Relaxed crystal structures

HfTiNb2 (F-43m), relaxed in PBEsol:
{"group": "F-43m", "cell": {"a": 6.617}, "sites": [["Hf", "4a", 0, 0, 0], ["Ti", "4c", 0.25, 0.25, 0.25], ["Nb", "4b", 0.5, 0.5, 0.5], ["Nb", "4d", 0.75, 0.75, 0.75]]}

HfNb2Sn (P42/mmc), relaxed in PBEsol:
{"group": "P4_2/mmc", "cell": {"a": 5.277, "c": 5.481}, "sites": [["Hf", "2e", 0, 0, 0.25], ["Sn", "2c", 0, 0.5, 0], ["Nb", "4k", 0.2415, 0.5, 0.5]]}

ScHfNb4 (P-3m1), relaxed in PBEsol:
{"group": "P-3m1", "cell": {"a": 4.703, "c": 5.871}, "sites": [["Hf", "1a", 0, 0, 0], ["Sc", "1b", 0, 0, 0.5], ["Nb", "2d", "1/3", "2/3", 0.1888], ["Nb", "2d", "1/3", "2/3", 0.6988]]}

HfTi2Nb3 (Cmmm), relaxed in PBEsol:
{"group": "Cmmm", "cell": {"a": 4.724, "b": 13.733, "c": 3.284}, "sites": [["Hf", "2a", 0, 0, 0], ["Ti", "4j", 0, 0.1792, 0.5], ["Nb", "4i", 0, 0.3388, 0], ["Nb", "2c", 0.5, 0, 0.5]]}

HfTi2Nb3 (C2/m), relaxed in PBEsol:
{"group": "C2/m", "cell": {"a": 13.88, "b": 4.657, "c": 8.087, "beta": 124.75}, "sites": [["Hf", "4i", 0.1329, 0, 0.1253], ["Ti", "4i", 0.4585, 0, 0.1422], ["Ti", "4i", 0.7932, 0, 0.1454], ["Nb", "4i", 0.037, 0, 0.3676], ["Nb", "4i", 0.3836, 0, 0.3972], ["Nb", "4i", 0.7117, 0, 0.3869]]}
